Relaxed structures from a DFT study of Cr on Si's site in SiGe (F-43m)

They can include metastable forms and reference structures, such as a clean host or a free molecule. Learned potentials proposed many of the starting structures, and made any amorphous part.

A periodic cell (CrGe128Si127, charge -1, net moment 3 μB), relaxed in DD-r2SCAN (7.7% exact exchange):
256
Lattice="-11.0769 11.0769 11.0769 11.0769 -11.0769 11.0769 11.0769 11.0769 -11.0769" pbc="T T T"
Ge 11.077 11.072 -8.308
Si 15.233 6.919 -6.92
Si 6.928 9.686 -6.924
Si 12.46 9.684 -6.925
Ge 13.845 5.547 -5.523
Ge 5.538 8.308 -5.537
Ge 11.075 8.296 -5.543
Ge 8.309 11.075 -5.541
Ge 5.538 13.848 -5.537
Si 4.154 4.155 -4.153
Si 6.925 6.921 -4.156
Si 4.153 9.694 -4.151
Si 9.693 9.686 -4.159
Si 6.925 12.461 -4.157
Si 15.239 4.156 -4.146
Si 12.463 6.929 -4.143
Si 4.147 15.224 -4.149
Ge 2.769 2.771 -2.767
Ge 8.307 2.771 -2.77
Ge 13.848 2.769 -2.769
Ge 5.536 5.544 -2.767
Ge 11.075 5.538 -2.77
Ge 8.305 8.308 -2.769
Ge 5.538 11.084 -2.769
Ge 11.075 11.074 -2.772
Ge 2.761 13.844 -2.76
Ge 5.535 16.609 -2.767
Ge 2.77 19.373 -2.764
Si 4.151 1.383 -1.382
Si 15.232 1.386 -1.383
Si 1.387 4.159 -1.382
Si 6.922 4.155 -1.385
Si 12.461 4.153 -1.385
Si 4.152 6.935 -1.383
Si 9.691 6.923 -1.385
Si 1.391 9.708 -1.382
Si 6.919 9.694 -1.384
Si 4.143 12.45 -1.374
Si 9.69 12.46 -1.387
Si 6.917 15.224 -1.378
Si 4.141 17.974 -1.372
Si 1.385 20.761 -1.382
Ge 13.844 0.003 0
Ge 19.388 -0.004 0.005
Ge 0.007 2.773 0.008
Ge 5.536 2.771 0
Ge 11.075 2.768 -0.001
Ge 16.617 2.769 0.002
Ge 2.768 5.548 0.001
Ge 8.308 5.537 0.001
Ge 13.844 5.537 0.001
Ge 5.54 8.312 0.009
Ge 11.076 8.308 0
Ge 2.75 11.086 0.017
Ge 8.305 11.079 0
Ge 5.528 13.844 0.008
Ge 2.756 16.574 0.012
Ge 0.001 19.373 0.002
Si 9.695 -1.381 1.384
Si 15.226 -1.381 1.385
Si 1.384 1.382 1.385
Si 6.919 1.383 1.383
Si 12.461 1.387 1.385
Si 18.002 1.383 1.386
Si -1.383 4.159 1.388
Si 4.151 4.159 1.382
Si 9.692 4.152 1.384
Si 15.23 4.152 1.385
Si 1.384 6.938 1.385
Si 6.925 6.923 1.383
Si 12.461 6.923 1.385
Si -1.381 9.709 1.392
Si 4.149 9.709 1.378
Si 9.691 9.694 1.383
Si 6.92 12.461 1.389
Cr 1.384 12.613 1.385
Si 4.16 15.217 1.425
Si 1.384 17.982 1.385
Si -1.383 20.761 1.386
Ge 8.314 -2.764 2.768
Ge 13.845 -2.769 2.77
Ge 5.533 -0.004 2.765
Ge 11.078 0.003 2.77
Ge 16.618 -0.003 2.77
Ge -2.768 2.771 2.77
Ge 2.761 2.773 2.761
Ge 8.304 2.769 2.768
Ge 13.847 2.768 2.77
Ge 0 5.548 2.769
Ge 5.535 5.544 2.767
Ge 11.077 5.537 2.769
Ge 16.613 5.537 2.769
Ge 2.77 8.324 2.771
Ge 8.309 8.308 2.769
Ge 0.018 11.086 2.753
Ge 5.54 11.079 2.781
Ge -2.76 13.844 2.762
Ge 0.012 16.574 2.757
Ge -2.765 19.372 2.771
Ge 2.767 19.373 2.768
Ge 2.878 13.82 2.881
Si 4.136 1.382 4.137
Si 6.916 4.156 4.148
Si -1.375 12.45 4.144
Si -4.149 15.224 4.148
Si -1.373 17.974 4.142
Si 9.695 -4.153 4.153
Si 15.231 -4.155 4.154
Si 6.921 -1.386 4.15
Si 12.462 -1.383 4.155
Si -1.383 1.383 4.152
Si 9.69 1.386 4.153
Si 15.233 1.383 4.155
Si -4.154 4.155 4.155
Si 1.381 4.159 4.152
Si 12.461 4.153 4.155
Si -1.384 6.935 4.153
Si 4.149 6.931 4.15
Si 9.692 6.924 4.15
Si -4.151 9.694 4.154
Si 1.377 9.708 4.152
Si 6.927 9.693 4.155
Si 4.231 12.47 4.232
Si 1.424 15.218 4.162
Ge 8.314 -5.536 5.542
Ge 5.538 -2.77 5.539
Ge 11.076 -2.769 5.536
Ge 2.764 -0.004 5.534
Ge 8.301 -0.001 5.533
Ge 13.845 0.002 5.54
Ge -0.001 2.771 5.537
Ge 5.511 2.771 5.511
Ge 11.074 2.769 5.539
Ge -2.768 5.544 5.537
Ge 2.766 5.544 5.536
Ge 8.304 5.541 5.532
Ge 13.847 5.538 5.539
Ge -5.537 8.308 5.539
Ge 0.008 8.311 5.542
Ge 5.538 8.31 5.539
Ge 11.078 8.313 5.532
Ge -2.77 11.084 5.539
Ge 2.78 11.079 5.542
Ge 8.313 11.076 5.545
Ge -5.538 13.847 5.539
Ge 0.007 13.844 5.53
Ge -2.767 16.609 5.536
Ge 5.596 13.847 5.597
Si 9.698 -6.921 6.929
Si 6.924 -4.153 6.925
Si 12.463 -4.154 6.92
Si 4.15 -1.386 6.922
Si 9.691 -1.384 6.918
Si 1.382 1.383 6.92
Si 6.882 1.384 6.883
Si 12.457 1.384 6.925
Si -1.386 4.155 6.923
Si 4.147 4.156 6.917
Si 9.683 4.156 6.916
Si -4.157 6.921 6.926
Si 1.382 6.923 6.927
Si 6.92 6.924 6.921
Si 12.459 6.929 6.912
Si -6.925 9.686 6.928
Si -1.385 9.694 6.92
Si 4.154 9.693 6.928
Si 9.695 9.691 6.925
Si -4.157 12.461 6.926
Si 1.388 12.461 6.921
Si -1.379 15.224 6.918
Si 6.962 12.461 6.963
Ge 8.249 2.77 8.249
Ge 8.334 -8.306 8.335
Ge 5.541 -5.536 8.315
Ge 11.079 -5.533 8.31
Ge 2.767 -2.764 8.315
Ge 8.307 -2.767 8.308
Ge 13.836 -2.765 8.305
Ge 5.532 -0.001 8.302
Ge 11.065 0.002 8.305
Ge -2.771 2.771 8.308
Ge 2.767 2.769 8.305
Ge 0 5.537 8.31
Ge 5.531 5.541 8.305
Ge 11.077 5.547 8.293
Ge -2.77 8.308 8.306
Ge 2.769 8.308 8.31
Ge 8.307 8.307 8.308
Ge -5.541 11.075 8.31
Ge 0 11.079 8.306
Ge 5.544 11.076 8.314
Si 9.614 1.393 9.614
Si 9.709 -9.695 9.709
Si 6.929 -6.921 9.699
Si 4.153 -4.153 9.696
Si 9.696 -4.146 9.697
Si 1.384 -1.38 9.696
Si 6.918 -1.384 9.692
Si 4.152 1.386 9.691
Si 12.421 4.141 9.684
Si 1.383 4.152 9.693
Si 6.916 4.156 9.684
Si -1.386 6.922 9.692
Si 4.15 6.924 9.693
Si 9.689 6.919 9.689
Si -4.16 9.686 9.694
Si 1.382 9.694 9.692
Si 6.924 9.691 9.696
Si -1.388 12.46 9.692
Ge 10.967 2.743 10.965
Ge 8.31 -5.533 11.08
Ge 5.536 -2.769 11.077
Ge 11.075 -2.753 11.076
Ge 2.769 0.003 11.079
Ge 8.305 0.002 11.066
Ge -0.002 2.768 11.076
Ge 5.538 2.769 11.075
Ge -2.771 5.537 11.076
Ge 2.768 5.537 11.078
Ge 8.293 5.546 11.077
Ge -5.544 8.296 11.076
Ge -0.001 8.308 11.077
Ge 5.531 8.312 11.079
Ge -8.309 11.072 11.078
Ge -2.773 11.074 11.076
Si 9.685 4.14 12.422
Si 6.92 -4.154 12.464
Si 4.154 -1.383 12.463
Si 1.384 1.387 12.462
Si 6.925 1.384 12.458
Si -1.386 4.153 12.461
Si 4.154 4.153 12.462
Si -4.144 6.929 12.464
Si 1.384 6.923 12.462
Si 6.912 6.929 12.459
Si -6.926 9.684 12.461
Ge 2.769 -2.769 13.846
Ge 8.305 -2.765 13.837
Ge -0.001 0.003 13.844
Ge 5.54 0.002 13.846
Ge -2.77 2.769 13.848
Ge 2.77 2.768 13.848
Ge -5.525 5.546 13.846
Ge 0 5.537 13.845
Ge 5.539 5.537 13.848
Si 4.154 -4.154 15.232
Si 1.384 -1.38 15.227
Si -1.384 1.386 15.233
Si 4.154 1.383 15.234
Si -4.148 4.156 15.24
Si 1.385 4.152 15.23
Ge 2.77 -0.002 16.619
Ge 0.001 2.769 16.618
Ge 2.768 5.537 16.614
Si 1.386 1.383 18.003
Ge 0.004 -0.004 19.389

A periodic cell (CrGe128Si127, net moment 2 μB), relaxed in r2SCAN:
256
Lattice="-11.0934 11.0934 11.0934 11.0934 -11.0934 11.0934 11.0934 11.0934 -11.0934" pbc="T T T"
Si 9.705 9.707 -9.707
Ge 8.318 8.321 -8.319
Si 9.706 6.934 -6.934
Si 6.932 9.708 -6.934
Ge 8.322 11.094 -5.55
Ge 8.32 5.546 -5.547
Ge 13.866 5.556 -5.536
Ge 5.546 8.32 -5.547
Ge 11.092 8.321 -5.546
Ge 5.545 13.867 -5.547
Si 4.159 4.16 -4.159
Si 9.706 4.16 -4.16
Si 15.253 4.16 -4.159
Si 6.933 6.933 -4.16
Si 12.477 6.94 -4.153
Si 4.159 9.707 -4.16
Si 9.706 9.708 -4.16
Si 6.938 12.483 -4.166
Si 4.158 15.253 -4.16
Ge 2.772 2.773 -2.773
Ge 8.319 2.774 -2.772
Ge 13.865 2.773 -2.774
Ge 5.547 5.546 -2.774
Ge 11.092 5.547 -2.773
Ge 8.32 8.32 -2.774
Ge 5.555 11.094 -2.783
Ge 2.771 13.866 -2.772
Ge 5.544 16.639 -2.772
Si 4.157 1.388 -1.383
Si 9.705 1.386 -1.387
Si 15.252 1.387 -1.387
Si 1.386 4.16 -1.386
Si 6.933 4.16 -1.385
Si 12.479 4.16 -1.387
Si 4.159 6.933 -1.386
Si 9.706 6.934 -1.386
Si 6.933 9.707 -1.387
Si 4.167 12.478 -1.395
Si 4.158 18.027 -1.385
Ge 2.771 -0.001 0.002
Ge 8.319 0.001 0.001
Ge 13.864 0.001 -0.001
Ge 19.412 0 0.001
Ge 0 2.774 0.001
Ge 5.546 2.773 0.001
Ge 11.093 2.773 -0.001
Ge 16.639 2.773 0
Ge 2.773 5.547 0.001
Ge 8.323 5.543 0
Ge 13.865 5.546 0
Ge 0 8.32 0.001
Ge 5.556 8.31 0
Ge 11.093 8.32 0.001
Ge 2.799 11.066 -0.027
Ge 8.319 11.094 0
Ge 5.545 13.866 0.001
Ge 2.771 16.639 0.001
Ge -0.001 19.413 0.001
Si 4.158 -1.387 1.388
Si 9.707 -1.384 1.387
Si 15.25 -1.384 1.388
Si 1.385 1.387 1.388
Si 6.932 1.387 1.388
Si 12.479 1.387 1.387
Si 18.025 1.387 1.387
Si -1.388 4.16 1.387
Si 4.159 4.16 1.387
Si 9.708 4.158 1.388
Si 15.25 4.158 1.386
Si 1.386 6.933 1.387
Si 6.939 6.927 1.389
Si 12.479 6.933 1.387
Si 4.167 9.698 1.384
Si 9.706 9.707 1.387
Cr 1.385 12.48 1.387
Si 6.932 12.48 1.387
Si 4.167 15.262 1.39
Si 1.385 18.026 1.387
Ge 2.772 -2.774 2.774
Ge 8.322 -2.769 2.775
Ge 13.865 -2.773 2.774
Ge -0.001 -0.001 2.773
Ge 5.545 0 2.774
Ge 11.093 0.001 2.775
Ge 16.638 0.001 2.773
Ge -2.775 2.773 2.773
Ge 2.771 2.774 2.773
Ge 8.319 2.773 2.774
Ge 13.864 2.773 2.774
Ge -0.001 5.547 2.774
Ge 5.546 5.546 2.774
Ge 11.093 5.546 2.773
Ge 16.635 5.543 2.774
Ge 2.772 8.321 2.773
Ge 8.32 8.32 2.774
Ge -0.028 11.066 2.801
Ge 5.545 11.094 2.773
Ge -2.774 13.866 2.774
Ge 2.799 13.893 2.801
Ge -0.001 16.639 2.773
Si 4.159 -4.159 4.161
Si 9.706 -4.16 4.16
Si 15.252 -4.16 4.16
Si 1.385 -1.387 4.161
Si 6.932 -1.386 4.161
Si 12.479 -1.387 4.161
Si -1.386 1.388 4.158
Si 4.156 1.386 4.159
Si 9.705 1.386 4.161
Si 15.252 1.387 4.16
Si -4.161 4.16 4.16
Si 1.385 4.16 4.161
Si 6.932 4.159 4.16
Si 12.479 4.16 4.16
Si -1.388 6.933 4.161
Si 4.159 6.933 4.16
Si 9.706 6.933 4.16
Si -4.162 9.707 4.161
Si 1.383 9.698 4.169
Si 6.932 9.707 4.159
Si -1.396 12.477 4.169
Si 4.167 12.482 4.168
Si -4.161 15.253 4.16
Si 1.388 15.262 4.169
Ge 8.32 -5.546 5.548
Ge 5.546 -2.773 5.548
Ge 11.092 -2.774 5.547
Ge 2.771 0 5.548
Ge 8.319 -0.001 5.547
Ge 13.865 0 5.547
Ge -0.001 2.774 5.547
Ge 5.542 2.773 5.544
Ge 11.092 2.773 5.547
Ge -2.775 5.546 5.548
Ge 2.773 5.546 5.548
Ge 8.318 5.547 5.546
Ge 13.866 5.547 5.546
Ge -5.549 8.319 5.548
Ge 5.545 8.32 5.546
Ge 11.092 8.324 5.543
Ge 2.772 11.094 5.546
Ge 8.32 11.092 5.547
Ge -5.548 13.867 5.548
Ge -0.001 13.866 5.546
Ge -0.002 8.31 5.557
Ge -2.784 11.093 5.557
Ge 5.556 13.866 5.556
Si 9.706 -6.934 6.934
Si 6.933 -4.16 6.934
Si 12.477 -4.167 6.928
Si 4.158 -1.386 6.934
Si 9.706 -1.386 6.934
Si 1.385 1.387 6.934
Si 6.926 1.384 6.928
Si 12.479 1.387 6.934
Si -1.388 4.16 6.934
Si 4.158 4.159 6.934
Si 9.705 4.16 6.933
Si -4.162 6.933 6.935
Si 1.387 6.927 6.94
Si 6.932 6.933 6.933
Si 12.481 6.94 6.927
Si -6.935 9.707 6.934
Si -1.388 9.707 6.935
Si 4.158 9.707 6.933
Si 9.706 9.707 6.934
Si -4.168 12.482 6.941
Si 1.386 12.48 6.933
Si 6.939 12.477 6.94
Ge 8.323 -8.32 8.324
Ge 5.546 -5.546 8.321
Ge 11.092 -5.548 8.32
Ge 2.773 -2.77 8.324
Ge 8.32 -2.773 8.322
Ge 13.866 -2.783 8.311
Ge -0.001 0.001 8.321
Ge 5.545 -0.001 8.321
Ge 11.093 0 8.321
Ge -2.774 2.774 8.32
Ge 2.772 2.773 8.321
Ge 8.309 2.773 8.311
Ge -0.002 5.543 8.325
Ge 5.545 5.547 8.32
Ge 11.092 5.556 8.31
Ge -8.321 8.321 8.32
Ge -2.776 8.32 8.322
Ge 2.772 8.32 8.321
Ge 8.318 8.32 8.32
Ge -5.552 11.093 8.325
Ge -0.001 11.094 8.32
Ge 5.546 11.093 8.32
Si 9.708 -9.708 9.709
Si 6.933 -6.934 9.707
Si 4.159 -4.16 9.707
Si 9.707 -4.16 9.708
Si 1.385 -1.384 9.709
Si 6.933 -1.386 9.708
Si 12.482 -1.395 9.699
Si -1.388 1.387 9.707
Si 4.159 1.387 9.708
Si 9.697 1.389 9.699
Si -4.162 4.16 9.708
Si 1.386 4.158 9.71
Si 6.931 4.16 9.707
Si 12.476 4.168 9.699
Si -1.388 6.934 9.708
Si 4.158 6.933 9.708
Si 9.705 6.934 9.707
Si -9.708 9.706 9.707
Si -4.162 9.707 9.708
Si 1.385 9.707 9.707
Si 6.932 9.707 9.707
Ge 8.319 -5.548 11.093
Ge 5.545 -2.774 11.094
Ge 2.773 0.001 11.095
Ge 8.32 0 11.095
Ge -0.002 2.773 11.095
Ge 5.545 2.773 11.094
Ge 11.065 2.8 11.067
Ge -2.775 5.547 11.094
Ge 2.772 5.547 11.095
Ge 8.309 5.556 11.093
Ge -5.548 8.321 11.094
Ge -0.001 8.321 11.094
Ge 5.541 8.324 11.093
Si 6.926 -4.167 12.478
Si 4.16 -1.387 12.481
Si 9.698 -1.395 12.483
Si 1.386 1.387 12.481
Si 6.933 1.387 12.481
Si -1.388 4.16 12.481
Si 4.159 4.16 12.481
Si 9.697 4.168 12.478
Si -4.155 6.94 12.479
Si 1.385 6.934 12.481
Si 6.925 6.94 12.482
Ge 2.772 -2.773 13.866
Ge 8.309 -2.783 13.868
Ge -0.002 0.001 13.866
Ge 5.546 0 13.867
Ge -2.775 2.773 13.867
Ge 2.773 2.773 13.867
Ge -0.001 5.547 13.867
Ge 5.545 5.547 13.868
Ge -5.538 5.556 13.868
Si 4.159 -4.16 15.253
Si 1.387 -1.385 15.252
Si -1.388 1.387 15.254
Si 4.159 1.387 15.254
Si -4.16 4.16 15.254
Si 1.385 4.158 15.252
Ge 2.772 0.001 16.641
Ge -0.001 2.773 16.64
Ge 2.773 5.543 16.637
Si 1.386 1.387 18.027
Ge -0.001 0 19.414

A periodic cell (CrGe128Si127, charge -1, net moment 3 μB), relaxed in r2SCAN:
256
Lattice="-11.0934 11.0934 11.0934 11.0934 -11.0934 11.0934 11.0934 11.0934 -11.0934" pbc="T T T"
Ge 11.093 11.089 -8.32
Si 15.255 6.929 -6.93
Si 6.938 9.701 -6.934
Si 12.478 9.698 -6.935
Ge 11.092 8.308 -5.551
Ge 13.866 5.554 -5.533
Ge 5.546 8.321 -5.545
Ge 8.322 11.092 -5.549
Ge 5.546 13.868 -5.545
Si 4.16 4.162 -4.159
Si 15.262 4.162 -4.153
Si 6.935 6.931 -4.162
Si 4.159 9.708 -4.157
Si 9.707 9.701 -4.165
Si 6.935 12.479 -4.162
Si 4.153 15.247 -4.155
Si 12.482 6.939 -4.15
Ge 2.773 2.775 -2.771
Ge 8.319 2.775 -2.774
Ge 13.868 2.774 -2.773
Ge 11.091 5.546 -2.774
Ge 5.544 5.552 -2.771
Ge 8.318 8.321 -2.773
Ge 5.546 11.101 -2.773
Ge 11.092 11.091 -2.776
Ge 2.765 13.865 -2.764
Ge 5.544 16.634 -2.771
Ge 2.774 19.402 -2.768
Si 4.157 1.386 -1.385
Si 15.255 1.388 -1.386
Si 1.389 4.165 -1.384
Si 6.932 4.162 -1.387
Si 12.479 4.159 -1.387
Si 4.158 6.945 -1.385
Si 9.706 6.933 -1.387
Si 1.394 9.724 -1.382
Si 6.929 9.708 -1.386
Si 4.148 12.469 -1.375
Si 9.705 12.478 -1.389
Si 6.928 15.247 -1.38
Si 4.147 18.002 -1.374
Si 1.387 20.792 -1.384
Ge 13.864 0.003 0
Ge 19.417 -0.004 0.005
Ge 0.007 2.777 0.008
Ge 5.544 2.775 0
Ge 11.092 2.772 -0.001
Ge 16.642 2.773 0.002
Ge 8.321 5.545 0.001
Ge 13.865 5.545 0
Ge 2.772 5.557 0.001
Ge 5.548 8.324 0.009
Ge 11.092 8.32 0
Ge 2.75 11.108 0.022
Ge 8.317 11.095 0
Ge 5.537 13.865 0.008
Ge 2.761 16.6 0.012
Ge 0.001 19.403 0.002
Si 9.71 -1.383 1.387
Si 15.249 -1.383 1.387
Si 1.386 1.385 1.387
Si 6.93 1.386 1.385
Si 12.479 1.389 1.387
Si 18.029 1.386 1.388
Si -1.385 4.165 1.39
Si 4.157 4.165 1.384
Si 9.706 4.158 1.386
Si 15.252 4.158 1.387
Si 1.386 6.949 1.387
Si 6.936 6.933 1.385
Si 12.479 6.933 1.387
Si -1.383 9.724 1.395
Si 4.155 9.724 1.379
Si 9.705 9.708 1.385
Si 6.93 12.48 1.39
Cr 1.386 12.625 1.387
Si 4.165 15.239 1.425
Si 1.386 18.009 1.387
Si -1.385 20.792 1.388
Ge 8.325 -2.769 2.772
Ge 13.866 -2.773 2.774
Ge 5.542 -0.004 2.769
Ge 11.094 0.003 2.774
Ge 16.643 -0.002 2.775
Ge -2.772 2.775 2.774
Ge 2.765 2.777 2.766
Ge 8.317 2.773 2.772
Ge 13.867 2.772 2.775
Ge 11.094 5.545 2.773
Ge 16.638 5.545 2.773
Ge 0.001 5.557 2.772
Ge 5.543 5.552 2.771
Ge 2.774 8.337 2.775
Ge 8.321 8.321 2.773
Ge 0.022 11.108 2.752
Ge 5.548 11.096 2.784
Ge -2.765 13.865 2.766
Ge 0.011 16.6 2.762
Ge -2.769 19.402 2.775
Ge 2.771 19.403 2.772
Ge 2.875 13.836 2.876
Si 4.143 1.384 4.144
Si -1.376 12.469 4.149
Si -1.375 18.002 4.148
Si 9.71 -4.159 4.16
Si 15.254 -4.161 4.161
Si 6.931 -1.388 4.157
Si 12.481 -1.385 4.161
Si -1.385 1.386 4.158
Si 9.704 1.388 4.16
Si 15.255 1.385 4.161
Si -4.16 4.162 4.161
Si 1.383 4.165 4.158
Si 6.927 4.162 4.154
Si 12.48 4.159 4.161
Si -1.386 6.945 4.159
Si 4.155 6.941 4.156
Si 9.706 6.934 4.157
Si -4.157 9.708 4.16
Si 1.378 9.724 4.156
Si 6.937 9.708 4.161
Si 4.234 12.49 4.235
Si -4.156 15.247 4.154
Si 1.424 15.24 4.166
Ge 8.326 -5.544 5.55
Ge 5.546 -2.774 5.547
Ge 11.093 -2.773 5.545
Ge 2.768 -0.004 5.543
Ge 8.314 -0.001 5.541
Ge 13.866 0.002 5.549
Ge -0.001 2.775 5.545
Ge 5.52 2.774 5.52
Ge 11.091 2.774 5.547
Ge 8.317 5.549 5.541
Ge 13.867 5.546 5.548
Ge -2.772 5.552 5.545
Ge 2.771 5.552 5.544
Ge -5.545 8.321 5.547
Ge 0.009 8.324 5.549
Ge 5.546 8.323 5.547
Ge 11.094 8.324 5.541
Ge -2.774 11.101 5.547
Ge 2.783 11.096 5.549
Ge -5.546 13.868 5.547
Ge 0.007 13.865 5.538
Ge -2.772 16.634 5.544
Ge 8.325 11.093 5.553
Ge 5.603 13.867 5.603
Si 9.712 -6.931 6.939
Si 6.935 -4.159 6.936
Si 12.481 -4.16 6.931
Si 4.156 -1.388 6.932
Si 9.706 -1.385 6.93
Si 1.384 1.386 6.931
Si 6.894 1.386 6.895
Si 12.476 1.386 6.936
Si -1.388 4.162 6.933
Si 4.153 4.162 6.928
Si 9.697 4.162 6.927
Si -4.163 6.931 6.936
Si 1.384 6.933 6.937
Si 6.931 6.934 6.931
Si 12.477 6.939 6.924
Si -6.935 9.701 6.938
Si -1.387 9.708 6.93
Si 4.16 9.708 6.938
Si 9.71 9.705 6.935
Si -4.163 12.479 6.936
Si 1.39 12.48 6.931
Si -1.381 15.247 6.929
Si 6.972 12.48 6.973
Ge 8.346 -8.319 8.347
Ge 5.549 -5.544 8.327
Ge 11.095 -5.541 8.323
Ge 2.771 -2.769 8.327
Ge 8.32 -2.771 8.321
Ge 13.857 -2.769 8.318
Ge 5.541 -0.001 8.315
Ge 11.082 0.002 8.318
Ge -2.775 2.775 8.32
Ge 2.771 2.773 8.318
Ge 8.263 2.773 8.264
Ge 0 5.545 8.322
Ge 5.54 5.549 8.317
Ge 11.093 5.554 8.307
Ge -2.774 8.321 8.318
Ge 2.773 8.32 8.322
Ge 8.319 8.319 8.32
Ge -5.55 11.092 8.322
Ge 0 11.095 8.318
Ge 5.552 11.093 8.326
Si 9.632 1.397 9.632
Si 9.723 -9.709 9.724
Si 6.939 -6.931 9.713
Si 4.159 -4.159 9.71
Si 9.71 -4.152 9.711
Si 1.386 -1.383 9.71
Si 6.929 -1.385 9.706
Si 4.159 1.388 9.705
Si 12.441 4.146 9.701
Si 1.385 4.158 9.707
Si 6.926 4.162 9.698
Si -1.388 6.933 9.707
Si 4.156 6.934 9.707
Si 9.703 6.929 9.704
Si -4.165 9.701 9.708
Si 1.384 9.708 9.706
Si 6.934 9.705 9.71
Si -1.39 12.478 9.706
Ge 10.991 2.743 10.991
Ge 8.322 -5.541 11.096
Ge 5.544 -2.773 11.094
Ge 11.092 -2.757 11.093
Ge 2.773 0.003 11.095
Ge 8.318 0.002 11.083
Ge -0.002 2.772 11.092
Ge 5.546 2.774 11.092
Ge -2.775 5.546 11.092
Ge 2.772 5.545 11.095
Ge 8.306 5.554 11.094
Ge -5.552 8.308 11.093
Ge -0.001 8.32 11.093
Ge 5.54 8.324 11.095
Ge -8.321 11.089 11.094
Ge -2.777 11.091 11.093
Si 9.701 4.146 12.442
Si 6.93 -4.16 12.482
Si 4.16 -1.385 12.482
Si 1.386 1.389 12.48
Si 6.935 1.386 12.477
Si -1.388 4.159 12.48
Si 4.16 4.159 12.481
Si -4.151 6.938 12.483
Si 1.386 6.933 12.48
Si 6.923 6.938 12.478
Si -6.936 9.698 12.479
Ge 2.773 -2.773 13.867
Ge 8.318 -2.769 13.858
Ge -0.001 0.003 13.865
Ge 5.548 0.002 13.867
Ge -2.774 2.774 13.869
Ge 2.774 2.772 13.868
Ge 0 5.545 13.866
Ge 5.547 5.546 13.868
Ge -5.534 5.554 13.867
Si 1.386 -1.383 15.25
Si 4.16 -4.161 15.254
Si -1.387 1.388 15.256
Si 4.161 1.385 15.256
Si -4.154 4.162 15.262
Si 1.387 4.158 15.253
Ge 2.774 -0.002 16.643
Ge 0.001 2.773 16.643
Ge 2.772 5.545 16.639
Si 1.388 1.386 18.03
Ge 0.004 -0.004 19.418
